Relaxed surfaces of CuAl2Si2As5 (P1)

Miller indices refer to the conventional cell with roughly a = 6.8 Å, b = 6.8 Å, c = 5.6 Å, alpha = 65.8°, beta = 65.9°, gamma = 80.7°. A slab's termination, or an adsorbate's site, needn't be the most stable one. Unless it was free, the lattice is the bulk crystal's, which may come from another functional.

A (01-2) slab (12 Al, 30 As, 6 Cu and 12 Si atoms), relaxed in r2SCAN with the first 20 atoms held:
60
Lattice="6.8215 0 0 2.3381 16.0259 0 0 0 24.0646" pbc="T T F"
Si 3.337 0.004 10.995
As 1.106 0.791 11.014
Cu 5.717 6.394 11.041
As 7.925 10.345 11.037
As 5.624 13.648 11.038
Si 1.107 3.169 11.062
As 5.746 4.024 11.094
As 3.456 7.116 11.094
Al 3.481 9.547 11.107
Al 7.95 12.832 11.064
As 4.484 0.715 12.999
Al 4.509 3.202 13.026
As 2.183 4.018 13
Si 2.234 6.4 12.957
As 6.825 7.187 12.977
Si 6.825 9.565 13.024
Cu 4.614 12.79 13.003
As 4.643 10.42 13.056
As 2.353 13.512 13.057
Al 2.378 15.943 13.07
As 0.981 0.842 6.523
As 3.455 6.979 6.905
As 7.896 10.269 7.03
As 5.476 13.475 6.965
As 5.632 3.942 7.093
Cu 3.105 9.199 7.618
Al 7.668 12.579 7.62
Al 5.162 15.793 7.654
Si 0.71 2.697 7.777
Si 5.398 6.205 7.792
Cu 0.219 0.267 8.822
Al 2.335 6.508 8.999
Si 6.796 9.715 8.97
As 4.531 10.413 9.039
Si 4.565 12.806 9.035
As 4.563 0.686 9.102
As 2.195 3.952 9.136
As 2.391 13.792 9.072
Al 4.544 3.109 9.157
As 6.848 7.322 9.156
As 3.37 7.092 14.935
As 5.738 13.554 14.941
As 1.241 0.925 15.003
As 5.823 3.896 14.998
As 7.923 10.361 14.981
Si 7.98 12.766 14.96
Si 5.705 15.899 14.976
Al 5.775 6.381 15.102
Al 3.497 9.644 15.117
Cu 1.496 3.358 15.244
Si 4.134 3.053 16.313
Si 1.881 5.965 16.409
Cu 6.455 9.196 16.449
Al 8.862 15.721 16.38
Al 4.286 12.375 16.515
As 4.354 0.768 16.935
As 2.109 13.405 17.043
As 6.818 6.97 17.206
As 4.445 10.147 17.27
As 2.372 3.964 17.473

A (-122) slab (12 Al, 30 As, 6 Cu and 12 Si atoms), relaxed in r2SCAN with the first 20 atoms held:
60
Lattice="6.7854 0 0 2.1313 16.0518 0 0 0 24.094" pbc="T T F"
As 1.131 0.675 11.024
Al 1.086 3.14 11.033
Cu 5.605 6.422 11.025
As 3.364 7.185 11.019
Si 3.361 9.551 11.01
As 5.477 13.67 11.013
As 5.614 4.05 11.115
As 7.877 10.377 11.092
Al 7.777 12.884 11.094
Si 5.526 16.013 11.067
Cu 0 -0.001 12.995
As 4.544 0.762 12.989
Si 4.542 3.127 12.979
As 6.658 7.247 12.983
Si 6.707 9.59 13.036
As 4.443 10.304 12.994
Al 4.398 12.768 13.003
As 2.273 3.954 13.062
Al 2.172 6.46 13.064
As 2.14 13.678 13.084
As 5.557 13.456 6.548
As 5.461 3.955 6.853
As 0.93 0.652 6.981
As 7.691 10.462 6.967
As 3.276 7.065 7.063
Cu 0.653 2.933 7.596
Si 7.387 12.708 7.638
Al 5.104 15.568 7.624
Si 5.346 6.055 7.65
Al 2.996 9.428 7.689
Cu 4.693 13.025 8.82
Al 4.54 3.278 9.041
As 2.193 3.98 9.032
Al 6.697 9.568 9.029
Si 2.189 16.004 8.984
As 4.552 0.731 9.112
Si 2.231 6.317 9.078
As 6.787 7.132 9.091
As 2.253 13.6 9.066
As 4.47 10.582 9.181
As 1.161 0.847 14.904
As 7.889 10.389 14.932
Si 7.788 12.752 14.929
Si 1.113 3.194 15.033
As 5.608 3.86 14.983
Al 5.609 6.326 15.029
As 5.544 13.574 15.013
As 3.362 7.392 15.091
Al 3.474 0.162 15.208
Cu 3.516 9.874 15.225
Si 4.072 12.21 16.28
Si 1.887 6.156 16.388
Cu 4.152 2.753 16.496
Al 6.315 9.365 16.49
Al 8.599 15.83 16.451
As 2.096 13.353 16.932
As 2.14 3.948 17.005
As 6.679 7.036 17.176
As 4.433 0.565 17.356
As 4.36 10.334 17.509

A (1-30) slab (12 Al, 30 As, 6 Cu and 12 Si atoms), relaxed in r2SCAN with the first 20 atoms held:
60
Lattice="5.5723 0 0 0.0003 19.6397 0 0 0 24.0782" pbc="T T F"
As 4.214 13.743 10.991
Al 5.546 15.783 11.041
Cu 0.001 0.002 11.056
As 4.268 1.985 11.092
Si 5.497 3.977 11.086
As 4.142 5.916 11.077
Al 0.089 7.87 11.059
As 4.177 9.891 11.127
Si 0.008 11.839 11.077
As 4.104 17.782 11.058
As 1.426 0.012 12.951
Al 2.758 2.052 13.002
As 1.316 4.051 13.019
Cu 2.785 5.911 13.017
Si 2.709 9.886 13.047
As 1.354 11.825 13.037
Al 2.873 13.779 13.019
Si 2.792 17.748 13.037
As 1.48 7.894 13.052
As 1.389 15.8 13.087
As 4.131 13.753 6.571
As 3.827 5.929 6.926
As 4.225 1.87 7.01
As 4.025 9.974 6.963
As 4.075 17.742 7.206
Al 5.138 4.07 7.615
Cu 5.006 7.918 7.631
Si 4.95 11.935 7.698
Al 5.21 15.568 7.672
Si 5.245 0.001 7.937
Cu 3.149 13.657 8.83
Si 2.865 6.024 9.03
As 1.372 7.853 8.991
Al 2.75 9.866 8.995
Al 2.892 2.058 9.082
As 1.317 11.934 9.114
As 1.566 15.576 9.132
Si 2.72 17.61 9.142
As 1.526 0.005 9.232
As 1.422 4.05 9.203
As 4.305 5.964 14.845
As 4.203 2.006 15.011
Si 5.531 3.995 14.966
Al 5.557 8.063 15.014
As 4.072 10.073 14.967
As 4.329 13.713 15.021
As 4.119 17.715 15.029
Si 5.53 15.778 15.093
Al 0.184 19.585 15.083
Cu 0.315 11.763 15.233
Al 2.385 6.139 16.212
Si 2.169 10.124 16.367
Cu 2.226 17.848 16.446
Si 2.349 2.046 16.451
Al 2.344 13.855 16.482
As 1.249 4.057 16.962
As 1.231 8.095 17.124
As 1.102 15.858 17.081
As 1.313 0.223 17.256
As 1.318 11.887 17.481

A (101) slab (6 Al, 15 As, 3 Cu and 6 Si atoms), relaxed in r2SCAN with the first 10 atoms held:
30
Lattice="6.7806 0 0 -1.1753 6.718 0 0 0 27.4726" pbc="T T F"
Cu 1.111 4.806 11.78
As 3.336 4.043 12.077
Al 3.35 1.684 12.689
As 5.7 0.897 12.904
Si 4.507 5.331 13.647
As -0.017 4.608 13.852
Al 0.039 2.275 14.676
As 2.332 1.496 14.894
Si 1.094 5.944 15.458
As 3.319 5.127 15.693
As 1.439 6.007 7.091
Cu -0.658 6.431 7.821
As 3.534 2.82 7.999
Al 1.478 3.974 8.404
Si 3.305 0.648 8.866
As 4.365 6.536 9.247
Al 4.45 4.128 9.873
As -0.023 3.405 10.214
Si 0.014 1.125 10.745
As 2.227 0.317 10.993
As 5.531 2.141 16.695
Cu 3.262 2.896 16.782
Al 4.436 6.551 17.381
As -0.032 5.613 17.55
Si -0.234 3.339 18.394
Al 2.671 0.303 18.757
As 1.926 2.564 18.862
Si 3.679 3.961 19.174
As 3.566 6.259 19.658
As 5.432 3.125 20.358

A (310) slab (12 Al, 30 As, 6 Cu and 12 Si atoms), relaxed in r2SCAN with the first 20 atoms held:
60
Lattice="5.5723 0 0 -0.0191 19.6047 0 0 0 24.0699" pbc="T T F"
Al 2.758 1.965 11.032
As 4.173 4.011 11.033
As 4.096 7.863 10.998
Si 2.784 9.842 11.048
As 4.268 0.054 11.083
Si 2.705 5.93 11.055
As 4.131 11.802 11.08
Cu 2.774 13.742 11.101
As 4.199 15.637 11.108
Al 2.858 17.665 11.09
As 1.476 5.918 13.047
Al 5.539 7.829 12.996
As 1.381 9.875 12.997
Si 5.485 11.794 13.019
As 1.305 13.728 12.962
Si -0.008 15.706 13.012
As 1.339 17.666 13.044
Cu 0.001 0.001 13.065
As 1.426 1.896 13.072
Al 0.085 3.925 13.054
As 4.42 7.949 6.595
As 4.406 3.955 7.033
As 4.259 11.9 6.995
As 4.096 15.686 6.998
As 4.341 19.572 6.968
Cu 3.262 1.971 7.626
Al 3.368 6.076 7.612
Al 3.242 9.717 7.594
Si 3.213 17.72 7.749
Si 3.094 13.715 7.821
Cu 5.284 7.832 8.89
Si 5.453 0.158 9.038
As 1.36 2.02 9.005
Si -0.003 3.98 9.004
As 1.334 5.986 9.113
As 1.376 9.67 9.148
Al 0.029 11.701 9.068
Al 5.513 15.777 9.061
As 1.339 17.801 9.132
As 1.317 13.779 9.205
As 4.005 19.593 14.843
As 4.143 15.68 14.94
Si 2.822 2.009 14.975
As 4.134 4.035 14.987
As 4.106 7.618 15.027
As 4.262 11.76 15.033
Si 2.709 17.613 14.995
Al 2.821 9.772 15.097
Al 2.624 13.624 15.114
Cu 2.415 5.748 15.268
Al 0.413 0.079 16.18
Si 0.544 4.134 16.278
Si 0.406 7.77 16.414
Cu 0.564 11.753 16.493
Al 0.46 15.601 16.545
As 1.571 2.112 16.981
As 1.575 17.728 17.043
As 1.463 9.659 17.116
As 1.612 13.706 17.302
As 1.338 5.923 17.477
